Relaxed point defects in Si6P2S9 (C2)

Each is one defect in a periodic cell, named by the atoms that it adds and removes. Nearby atoms may have rearranged, and its site needn't be the most stable one. Unless it was free, the lattice is the bulk crystal's, which may come from another functional.

One interstitial P atom (P7S27Si18, charge +2, atomic moments summing to 0.6 μB), loosely relaxed in r2SCAN:
52
Lattice="5.6556 -7.7262 0.0414 5.6556 7.7262 0.0414 -3.3018 0 12.2105" pbc="T T T"
S 5.593 -7.641 0.08
S 7.075 0.209 0.766
S 1.999 -2.52 1.125
S 1.992 2.704 1.118
Si 5.679 -1.266 1.51
Si 6.224 3.747 1.723
Si 6.11 -6.41 1.756
P 8.509 -0.654 2.01
S 4.437 -5.205 2.408
S 4.137 -0.146 2.388
S 4.513 4.826 2.506
Si 2.756 3.656 2.844
Si 2.515 -1.452 2.907
P 7.15 -2.047 3.129
Si 8.615 1.254 3.3
P 0.773 -0.09 3.42
P 6.626 2.376 3.481
S 3.267 -2.657 4.497
S 3.257 2.475 4.516
S 9.09 0.083 5.036
Si 1.536 1.283 5.05
Si 1.58 -3.867 5.073
Si 7.35 -1.111 5.287
S 5.634 -5.065 5.641
S 5.622 0.015 5.734
S 5.624 5.162 5.68
S 2.348 0.013 6.57
S 2.379 5.106 6.568
S 2.327 -5.085 6.667
Si 0.752 -1.296 7.199
Si 6.384 -3.857 7.258
Si 6.376 1.327 7.292
S 4.697 -2.666 7.778
S -0.922 -0.102 7.798
S 4.655 2.476 7.787
P 1.474 -2.732 8.778
P 1.491 2.477 8.816
P 7.137 -0.105 8.856
Si 5.355 -1.417 9.385
Si -0.282 1.178 9.384
Si 5.329 3.719 9.391
S 3.621 -0.234 9.889
S 3.683 -5.329 9.969
S 3.687 4.983 9.966
Si 1.926 -6.446 10.526
Si 1.853 -1.354 10.466
Si 1.925 3.887 10.51
S 6.017 -2.48 11.126
S 0.364 0.054 11.092
S 5.973 2.595 11.107
S 2.104 -2.653 12.186
S 2.225 2.646 12.247

One interstitial P atom (P7S27Si18, charge -2, atomic moments summing to 0.5 μB), loosely relaxed in r2SCAN:
52
Lattice="5.6556 -7.7262 0.0414 5.6556 7.7262 0.0414 -3.3018 0 12.2105" pbc="T T T"
S 5.832 -2.321 0.177
S 2.184 2.332 0.984
S 7.687 0.166 1.14
S 1.969 -2.476 1.159
Si 0.461 1.229 1.625
Si 6.017 3.868 1.579
Si 6.202 -1.09 2.105
S 4.469 -5.216 2.207
S 4.262 4.904 2.33
S 4.222 -0.158 2.404
Si 2.681 3.504 2.68
Si 8.391 1.358 2.761
Si 2.585 -1.409 2.878
P 6.522 -3.078 3.194
P 6.562 2.552 3.324
P 0.778 -0.134 3.388
S 3.276 -2.664 4.463
Si 6.81 -0.462 4.478
S 8.861 0.184 4.457
S 3.2 2.458 4.491
Si 1.566 -3.824 4.988
Si 1.513 1.228 5.017
P 7.062 -2.534 5.159
S 5.554 -5.323 5.738
S 5.609 5.15 5.72
S 5.431 0.472 5.839
S 2.353 -0.075 6.512
S 2.383 -5.007 6.576
Si 6.426 -3.88 7.197
Si 0.784 -1.335 7.255
Si 6.412 1.538 7.351
S 4.719 -2.606 7.67
S -0.94 -0.23 7.834
S 2.437 4.904 7.878
S 4.766 2.715 7.982
P 1.397 2.329 8.743
P 7.173 0.03 8.801
P 1.665 -2.646 8.889
Si 5.413 -1.354 9.263
Si -0.247 1.041 9.431
Si 5.536 3.885 9.572
S 3.745 -5.4 9.939
S 3.77 -0.095 9.866
Si 2.081 4.045 10.028
S 4.002 5.059 10.392
Si 1.971 -6.442 10.541
Si 2.1 -1.25 10.61
S 6.133 -2.482 10.909
S 0.438 -0.01 11.159
S 6.189 2.709 11.229
S 2.288 2.771 12.068
S 7.958 -0.013 12.26

One interstitial Si atom (P6S27Si19, charge +4), relaxed in r2SCAN:
52
Lattice="5.6556 -7.7262 0.0414 5.6556 7.7262 0.0414 -3.3018 0 12.2105" pbc="T T T"
S 11.232 0.096 0.109
S 2.076 2.703 1.046
S 2.071 -2.567 1.102
S 7.679 0.106 1.223
Si 6.019 -1.201 1.612
Si 0.638 1.259 1.604
Si 6.068 3.875 1.691
S 4.388 -5.299 2.356
S 4.344 -0.106 2.39
S 4.355 5.025 2.362
Si 2.674 -1.371 2.719
Si 2.782 3.672 2.806
Si 8.149 1.143 3.025
P 6.678 -2.575 3.375
P 0.864 -0.137 3.356
P 6.464 2.524 3.473
Si 4.974 -3.954 3.971
S 8.943 -0.134 4.535
S 3.314 2.505 4.501
S 3.326 -2.656 4.576
Si 1.699 1.206 4.944
Si 1.514 -3.96 5.152
Si 7.238 -1.223 5.234
S 5.725 5.247 5.626
S 5.593 -5.154 5.689
S 5.618 0.027 5.73
S 2.394 -5.183 6.617
S 2.403 0.047 6.555
S 2.419 5.108 6.562
Si 0.778 -1.249 7.238
Si 6.397 1.293 7.326
Si 6.427 -3.732 7.388
S -0.899 -0.012 7.693
S 4.711 -2.605 7.819
S 4.739 2.543 7.775
P 1.54 -2.659 8.801
P 1.529 2.481 8.806
P 7.195 -0.106 8.876
Si -0.269 1.193 9.369
Si 5.394 3.783 9.408
Si 5.392 -1.356 9.461
S 3.727 5.03 9.938
S 3.726 -5.289 9.955
S 3.72 -0.111 9.964
Si 1.972 -6.394 10.505
Si 1.962 -1.236 10.485
Si 1.985 3.91 10.517
S 6.056 -2.491 11.148
S 0.389 0.09 11.078
S 6.062 2.672 11.122
S 2.352 -2.493 12.217
S 2.364 2.641 12.23

One interstitial Si atom (P6S27Si19, charge +3, atomic moments summing to 0.4 μB), loosely relaxed in r2SCAN:
52
Lattice="5.6556 -7.7262 0.0414 5.6556 7.7262 0.0414 -3.3018 0 12.2105" pbc="T T T"
S 5.603 -7.608 0.086
S 2.068 -2.566 1.137
S 2.065 2.717 1.068
S 7.631 0.057 1.159
Si 5.999 -1.226 1.622
Si 0.586 1.319 1.668
Si 6.06 3.888 1.718
S 4.305 -5.357 2.341
S 4.332 -0.128 2.396
S 4.357 5.045 2.363
Si 2.672 -1.395 2.781
Si 2.733 3.734 2.811
Si 8.091 1.114 2.941
P 6.663 -2.517 3.413
P 0.865 -0.12 3.378
P 6.43 2.499 3.474
Si 5.165 -4.099 3.886
S 3.403 -2.77 4.509
S 8.944 -0.066 4.512
S 3.283 2.543 4.49
Si 1.672 1.246 4.951
Si 1.556 -3.969 5.112
Si 7.267 -1.18 5.204
S 5.754 5.232 5.617
S 5.625 0.031 5.744
S 5.598 -5.16 5.762
S 2.417 0.044 6.543
S 2.392 -5.18 6.623
S 2.411 5.138 6.554
Si 0.806 -1.25 7.214
Si 6.399 1.301 7.324
Si 6.433 -3.731 7.378
S -0.883 -0.031 7.697
S 4.72 -2.596 7.823
S 4.738 2.549 7.778
P 1.543 -2.658 8.797
P 1.538 2.499 8.816
P 7.191 -0.093 8.886
Si -0.26 1.198 9.358
Si 5.396 3.789 9.402
Si 5.396 -1.353 9.462
S 3.728 -5.289 9.939
S 3.733 5.037 9.945
S 3.711 -0.128 9.978
Si 1.982 -6.399 10.529
Si 1.951 -1.255 10.495
Si 1.993 3.913 10.531
S 0.39 0.096 11.07
S 6.06 2.672 11.111
S 6.067 -2.481 11.15
S 2.28 -2.515 12.228
S 2.373 2.654 12.243

S in place of one Si atom (P6S28Si17, charge +2), loosely relaxed in r2SCAN:
51
Lattice="5.6556 -7.7262 0.0414 5.6556 7.7262 0.0414 -3.3018 0 12.2105" pbc="T T T"
S 1.75 2.756 1.054
S 1.872 -2.407 1.223
S 7.518 0.094 1.188
S 5.936 -6.343 1.644
Si 5.993 3.9 1.744
Si 5.971 -1.283 1.757
S 4.182 -5.252 2.227
S 4.167 4.924 2.343
S 4.214 -0.181 2.398
Si 8.199 1.152 2.898
Si 2.492 3.716 2.915
Si 2.657 -1.518 3.014
P 6.441 -2.642 3.492
P 6.466 2.515 3.461
P 0.731 -0.553 3.925
S 3.185 2.288 4.34
S 3.476 -2.837 4.464
S 8.901 -0.021 4.527
Si 1.721 -3.881 4.975
Si 7.234 -1.255 5.085
Si 1.579 1.186 5.235
S 0.253 -2.132 5.422
S 5.631 0.044 5.698
S 5.669 -5.17 5.772
S 2.445 5.154 6.501
S 2.381 -5.066 6.591
S 2.536 0.108 6.808
Si 6.402 1.37 7.203
Si 6.486 -3.817 7.258
Si 0.907 -1.125 7.355
S 4.773 2.699 7.646
S 4.789 -2.63 7.803
S -0.862 -0.037 7.791
P 1.582 -2.644 8.835
P 7.182 -0.025 8.784
P 1.556 2.555 8.855
Si 5.424 -1.338 9.386
Si -0.223 1.249 9.398
Si 5.396 3.846 9.361
S 3.743 5.075 9.942
S 3.731 -5.258 9.965
S 3.761 -0.111 9.972
Si 1.93 -6.337 10.427
Si 1.99 -1.214 10.541
Si 2.004 3.956 10.54
S 6.161 -2.331 11.147
S 0.423 0.138 11.106
S 6.006 2.693 11.056
S 2.301 -2.479 12.239
S 2.349 2.693 12.238
S 7.872 0.15 12.274

S in place of one Si atom (P6S28Si17, charge +1, atomic moments summing to 0.6 μB), loosely relaxed in r2SCAN:
51
Lattice="5.6556 -7.7262 0.0414 5.6556 7.7262 0.0414 -3.3018 0 12.2105" pbc="T T T"
S 5.67 2.717 0.058
S 2.233 2.74 0.97
S 1.884 -2.41 1.249
S 7.428 0.062 1.218
S 6.205 -6.2 1.491
Si 5.933 -1.342 1.763
Si 5.989 3.929 1.786
S 3.899 -5.233 2.291
S 4.205 -0.197 2.407
S 4.234 5.03 2.404
Si 2.578 3.744 2.844
Si 8.091 1.173 2.922
Si 2.616 -1.48 3.033
P 6.422 -2.74 3.461
P 6.333 2.531 3.513
P 0.689 -0.468 3.869
S 3.164 2.333 4.368
S 3.406 -2.763 4.529
S 8.816 -0.056 4.525
Si 1.664 -3.863 4.963
Si 7.194 -1.32 5.062
Si 1.546 1.227 5.21
S 0.198 -2.083 5.398
S 5.595 -0.007 5.701
S 5.625 -5.16 5.799
S 2.422 5.133 6.51
S 2.341 -5.073 6.563
S 2.494 0.134 6.795
Si 6.392 1.329 7.187
Si 6.473 -3.832 7.277
Si 0.879 -1.125 7.323
S 4.762 2.65 7.659
S 4.788 -2.631 7.83
S -0.876 -0.038 7.809
P 1.564 -2.655 8.808
P 7.189 -0.034 8.79
P 1.566 2.552 8.875
Si 5.44 -1.345 9.408
Si -0.213 1.246 9.403
Si 5.408 3.797 9.364
S 3.749 -5.232 9.902
S 3.765 5.044 9.944
S 3.752 -0.146 9.985
Si 1.989 -6.352 10.436
Si 1.986 -1.265 10.545
Si 2.009 3.958 10.561
S 0.441 0.119 11.106
S 6.036 2.654 11.059
S 6.178 -2.326 11.167
S 2.26 -2.543 12.241
S -3.135 0.19 12.157

Si in place of one S atom (P6S26Si19, charge -2), loosely relaxed in r2SCAN:
51
Lattice="5.6556 -7.7262 0.0414 5.6556 7.7262 0.0414 -3.3018 0 12.2105" pbc="T T T"
S 5.542 2.703 0.052
S 7.581 0.363 1.023
S 1.86 -2.516 1.158
S 1.933 2.699 1.258
Si 6.049 -6.419 1.785
Si 6.245 -1.247 1.837
Si 5.946 3.887 1.799
S 4.261 -0.223 2.248
S 4.297 -5.295 2.343
S 4.187 4.971 2.433
Si 2.594 -1.365 2.826
Si 8.238 1.204 2.826
Si 2.572 3.666 3.084
P 0.834 -0.1 3.416
P 6.479 2.493 3.475
P 6.305 -3.072 3.861
S 8.831 -0.168 4.389
S 3.223 -2.623 4.458
S 3.414 2.323 4.484
Si 1.57 -3.838 5.031
Si 1.554 1.352 5.017
Si 7.209 -1.384 5.118
Si 5.549 -4.796 5.388
S 5.639 -0.002 5.734
S 5.616 5.154 5.742
S 2.398 -5.159 6.524
S 2.375 0.007 6.548
S 2.459 5.342 6.747
Si 6.495 -3.765 7.215
Si 0.781 -1.228 7.179
Si 6.441 1.315 7.231
S -0.877 0.059 7.672
S 4.756 2.517 7.812
S 4.794 -2.573 7.884
P 1.521 -2.599 8.792
P 1.555 2.567 8.827
P 7.204 -0.013 8.884
Si -0.204 1.251 9.33
Si 5.419 -1.302 9.44
Si 5.428 3.802 9.391
S 3.766 -5.252 9.936
S 3.72 -0.073 9.913
S 3.744 5.011 9.963
Si 2.005 -6.348 10.532
Si 2.009 -1.24 10.533
Si 1.95 3.93 10.545
S 0.402 0.112 11.034
S 6.11 2.751 11.125
S 6.095 -2.388 11.165
S 2.389 -7.59 12.229
S 2.458 -2.42 12.21

Si in place of one S atom (P6S26Si19, charge -1, atomic moments summing to 0.4 μB), loosely relaxed in r2SCAN:
51
Lattice="5.6556 -7.7262 0.0414 5.6556 7.7262 0.0414 -3.3018 0 12.2105" pbc="T T T"
S 5.651 -2.483 0.042
S 5.64 2.676 0.041
S 1.936 -2.509 1.15
S 7.571 0.101 1.211
S 1.922 2.702 1.204
Si 6.048 -6.436 1.767
Si 6.043 -1.305 1.801
Si 6.016 3.886 1.768
S 4.253 -5.328 2.259
S 4.286 -0.185 2.356
S 4.265 4.995 2.377
Si 2.581 -1.392 2.863
Si 8.243 1.194 2.915
Si 2.615 3.73 2.961
P 0.846 -0.094 3.414
P 6.475 2.504 3.481
P 6.442 -2.731 3.569
S 3.262 -2.649 4.461
S 8.916 -0.077 4.499
S 3.319 2.441 4.477
Si 1.586 -3.838 5.049
Si 1.504 1.359 5.041
Si 7.247 -1.267 5.122
Si 5.439 -4.869 5.391
S 5.647 0.047 5.726
S 5.644 5.164 5.753
S 2.405 0.005 6.536
S 2.393 -5.134 6.571
S 2.413 5.275 6.64
Si 6.41 -3.793 7.193
Si 0.815 -1.224 7.196
Si 6.436 1.329 7.264
S -0.86 0.035 7.69
S 4.744 2.519 7.82
S 4.761 -2.549 7.873
P 1.532 -2.61 8.822
P 1.541 2.563 8.801
P 7.204 -0.039 8.881
Si -0.207 1.25 9.335
Si 5.419 3.796 9.401
Si 5.421 -1.327 9.453
S 3.757 -5.26 9.93
S 3.743 5.021 9.948
S 3.732 -0.099 10.004
Si 2.009 -6.373 10.528
Si 1.985 -1.233 10.547
Si 1.973 3.909 10.53
S 0.4 0.123 11.059
S 6.096 2.711 11.122
S 6.101 -2.429 11.166
S 2.404 -7.621 12.222

S in place of one P atom (P11S55Si36, charge +1), relaxed in r2SCAN:
102
Lattice="11.3112 5.1508 0.0828 -2.3538 -2.5754 -12.2519 -5.6556 12.877 -0.0414" pbc="T T T"
S -2.379 -2.469 -12.222
S 3.303 0.113 -12.205
S -2.356 2.683 -12.248
S -2.361 7.832 -12.245
S -0.394 0.095 -11.073
S -0.421 5.273 -11.086
S -6.124 7.89 -11.13
S -0.433 10.439 -11.081
S 5.232 2.71 -11.043
S 5.234 7.843 -11.047
Si -2.015 -1.174 -10.586
Si 3.673 1.337 -10.492
Si -1.989 3.919 -10.541
Si 3.666 6.484 -10.496
Si -1.965 9.05 -10.537
Si 3.649 11.614 -10.489
S 1.916 2.46 -9.895
S -3.746 5.023 -9.934
S 1.913 7.592 -9.889
S -3.746 10.178 -9.942
S 1.914 12.74 -9.894
S 7.593 5.026 -9.788
Si 0.235 1.249 -9.357
Si 0.236 6.355 -9.358
Si -5.343 8.876 -9.439
Si 5.872 3.781 -9.309
Si 5.895 8.928 -9.326
Si 0.228 11.513 -9.347
P -1.548 2.531 -8.821
P 4.11 5.102 -8.776
P -1.538 7.675 -8.817
P 4.114 10.239 -8.784
P -1.538 12.837 -8.815
S 4.235 15.492 -8.816
S 0.916 -0.066 -7.786
S 0.902 5.097 -7.757
S -4.772 7.697 -7.792
S 0.905 10.252 -7.759
S 6.57 2.531 -7.723
S 6.553 7.684 -7.715
Si -0.787 3.914 -7.205
Si 4.865 6.49 -7.164
Si -0.781 9.058 -7.204
Si 4.839 11.625 -7.172
Si -0.772 14.209 -7.198
Si -0.747 -1.189 -7.142
S -2.383 5.195 -6.556
S -2.372 10.353 -6.56
S 3.268 12.958 -6.559
S 3.291 2.625 -6.527
S 8.925 5.18 -6.488
S 3.271 7.778 -6.524
S -5.62 10.325 -5.761
S 0.04 2.605 -5.702
S 0.035 7.769 -5.689
S 5.677 10.362 -5.656
S 0.039 12.921 -5.683
S 5.685 5.204 -5.648
Si -1.556 1.339 -5.032
Si 4.093 3.912 -4.997
Si -1.561 6.485 -5.039
Si 4.085 9.062 -5
Si -1.559 11.637 -5.035
Si 4.065 14.205 -4.996
S 2.402 5.097 -4.454
S -3.249 7.674 -4.489
S 2.404 10.265 -4.461
S -3.247 12.832 -4.493
S 8.061 7.664 -4.409
S 2.399 15.414 -4.447
P -0.813 -0.061 -3.425
P 4.841 2.525 -3.384
P -0.811 5.091 -3.432
P 4.839 7.676 -3.391
P -0.807 10.246 -3.429
P 4.838 12.825 -3.396
Si 3.063 6.361 -2.855
Si -2.585 8.936 -2.892
Si 3.068 1.21 -2.849
Si 8.713 3.79 -2.796
Si 8.717 8.941 -2.811
Si 3.062 11.509 -2.85
S -4.271 10.173 -2.365
S 1.385 2.44 -2.296
S 7.037 5.022 -2.268
S 1.385 7.593 -2.32
S 7.039 10.172 -2.283
S 1.388 12.745 -2.31
Si -0.374 1.34 -1.723
Si 5.279 3.913 -1.674
Si -0.366 6.482 -1.722
Si 5.285 9.06 -1.68
Si -0.367 11.634 -1.719
Si 5.288 14.213 -1.686
S -1.931 7.845 -1.17
S -1.929 12.999 -1.169
S 3.72 5.278 -1.126
S 9.372 7.84 -1.087
S 3.729 10.431 -1.126
S 3.729 15.576 -1.122
S 5.651 7.836 0.04
S 5.671 12.983 0.033

P in place of one S atom (P13S53Si36, charge -1), relaxed in r2SCAN:
102
Lattice="11.3112 5.1508 0.0828 -2.3538 -2.5754 -12.2519 -5.6556 12.877 -0.0414" pbc="T T T"
S -2.337 2.69 -12.25
S -0.446 0.126 -11.06
S -0.424 5.297 -11.093
S -6.061 7.827 -11.136
S -0.42 10.422 -11.086
S 5.212 2.682 -11.041
S 5.236 7.849 -11.04
Si -1.985 -1.269 -10.52
Si 3.648 1.323 -10.488
Si -1.958 3.901 -10.517
Si 3.681 6.479 -10.49
Si -1.985 9.06 -10.533
Si 3.679 11.634 -10.498
S 1.896 2.425 -9.893
S -3.73 5.009 -9.933
S 7.548 4.998 -9.902
S 1.927 7.589 -9.892
S -3.734 10.167 -9.939
S 1.923 12.742 -9.896
Si 0.241 6.362 -9.362
Si -5.428 8.94 -9.412
Si 0.241 11.516 -9.365
Si 0.227 1.177 -9.312
Si 5.891 3.777 -9.328
Si 5.901 8.93 -9.313
P -1.558 2.508 -8.805
P 4.115 5.089 -8.78
P -1.535 7.675 -8.824
P 4.122 10.246 -8.786
P -1.542 12.814 -8.821
P 4.139 15.393 -8.774
S 0.928 -0.094 -7.765
S 0.898 5.099 -7.774
S -4.753 7.663 -7.823
S 0.901 10.251 -7.766
S 6.548 2.523 -7.721
S 6.562 7.659 -7.726
Si -0.86 -1.19 -7.18
Si 4.861 1.335 -7.173
Si -0.782 3.893 -7.2
Si 4.875 6.471 -7.167
Si -0.785 9.059 -7.211
Si 4.871 11.635 -7.174
S -2.37 5.216 -6.571
P 8.793 5.226 -6.579
S -2.381 10.342 -6.561
S 3.256 2.61 -6.52
S 3.28 7.767 -6.519
S 3.279 12.909 -6.511
S 0.022 2.671 -5.66
S 0.035 7.774 -5.691
S -5.619 10.319 -5.744
S 5.695 10.337 -5.662
S 0.027 12.92 -5.697
S 5.666 5.177 -5.644
Si -1.61 1.301 -5.139
Si 4.065 3.908 -5.004
Si -1.558 6.48 -5.04
Si 4.102 9.054 -5.004
Si -1.568 11.636 -5.044
Si 4.113 14.22 -5.008
S -3.244 7.676 -4.492
S -3.256 12.818 -4.489
S 2.38 5.1 -4.436
S 8.064 7.705 -4.391
S 2.413 10.243 -4.449
S 2.407 15.37 -4.437
P -0.834 -0.02 -3.457
P 4.833 2.521 -3.397
P -0.813 5.103 -3.419
P 4.851 7.668 -3.39
P -0.813 10.247 -3.434
P 4.847 12.819 -3.392
Si 3.061 1.207 -2.853
Si 3.068 6.363 -2.852
Si -2.59 8.936 -2.893
Si 3.075 11.512 -2.854
Si 8.739 3.796 -2.84
Si 8.723 8.93 -2.808
S -4.267 10.165 -2.36
S 1.387 2.429 -2.308
S 7.043 5.014 -2.289
S 1.392 7.598 -2.313
S 7.047 10.176 -2.251
S 1.388 12.74 -2.326
Si -0.379 1.311 -1.724
Si 5.296 3.904 -1.688
Si -0.364 6.486 -1.714
Si 5.296 9.061 -1.68
Si -0.364 11.632 -1.724
Si 5.284 14.21 -1.684
S -1.92 7.861 -1.166
S -1.924 12.994 -1.172
S 3.735 5.271 -1.133
S 9.399 7.86 -1.078
S 3.722 10.416 -1.132
S 3.729 15.578 -1.145
S 0.014 0.097 -0.002
S 5.649 2.68 0.036
S 5.66 7.835 0.041
S 0.011 10.412 -0.004
S 5.653 12.985 0.037
